Relaxed crystal structures

Ag2CdSiTeSe3 (Cm), relaxed in r2SCAN+rVV10:
{"group": "Cm", "cell": {"a": 8.453, "b": 8.272, "c": 7.328, "beta": 124.04}, "sites": [["Ag", "4b", 0, 0.2284, 0], ["Cd", "2a", 0.4725, 0, 0.4823], ["Si", "2a", 0.965, 0, 0.4795], ["Te", "2a", 0.3234, 0, 0.7419], ["Se", "2a", 0.8543, 0, 0.7006], ["Se", "4b", 0.3675, 0.2787, 0.2518]]}

Ag2CdSiTeS3 (Cm), relaxed in r2SCAN+rVV10:
{"group": "Cm", "cell": {"a": 8.196, "b": 7.884, "c": 7.085, "beta": 123.92}, "sites": [["Ag", "4b", 0, 0.2044, 0], ["Cd", "2a", 0.4621, 0, 0.4693], ["Si", "2a", 0.9486, 0, 0.4614], ["Te", "2a", 0.3159, 0, 0.7416], ["S", "2a", 0.8369, 0, 0.6693], ["S", "4b", 0.3598, 0.2826, 0.2432]]}

Ag2HgGeTeSe3 (Cm), relaxed in r2SCAN+rVV10:
{"group": "Cm", "cell": {"a": 8.581, "b": 8.351, "c": 7.336, "beta": 124.38}, "sites": [["Ag", "4b", 0, 0.222, 0], ["Hg", "2a", 0.4377, 0, 0.4844], ["Ge", "2a", 0.9496, 0, 0.4819], ["Te", "2a", 0.3161, 0, 0.7622], ["Se", "2a", 0.8288, 0, 0.7019], ["Se", "4b", 0.3601, 0.2722, 0.2443]]}

Ag2HgSiTeSe3 (Cm), relaxed in r2SCAN+rVV10:
{"group": "Cm", "cell": {"a": 8.506, "b": 8.249, "c": 7.28, "beta": 124.26}, "sites": [["Ag", "4b", 0, 0.2202, 0], ["Hg", "2a", 0.4345, 0, 0.4898], ["Si", "2a", 0.945, 0, 0.4787], ["Te", "2a", 0.303, 0, 0.7595], ["Se", "2a", 0.8276, 0, 0.6915], ["Se", "4b", 0.3617, 0.2784, 0.251]]}

Ag2ZnSiTeSe3 (Cm), relaxed in r2SCAN+rVV10:
{"group": "Cm", "cell": {"a": 8.085, "b": 7.883, "c": 7.441, "beta": 122.38}, "sites": [["Ag", "4b", 0, 0.2236, 0], ["Zn", "2a", 0.4859, 0, 0.4817], ["Si", "2a", 0.9757, 0, 0.4809], ["Te", "2a", 0.3433, 0, 0.7285], ["Se", "2a", 0.8483, 0, 0.6901], ["Se", "4b", 0.3783, 0.2646, 0.2636]]}

Ag2CdGeTeS3 (Cm), relaxed in r2SCAN+rVV10:
{"group": "Cm", "cell": {"a": 8.264, "b": 7.965, "c": 7.158, "beta": 123.95}, "sites": [["Ag", "4b", 0, 0.2046, 0], ["Cd", "2a", 0.4622, 0, 0.4638], ["Ge", "2a", 0.954, 0, 0.4652], ["Te", "2a", 0.3273, 0, 0.7455], ["S", "2a", 0.835, 0, 0.6776], ["S", "4b", 0.3572, 0.276, 0.2352]]}
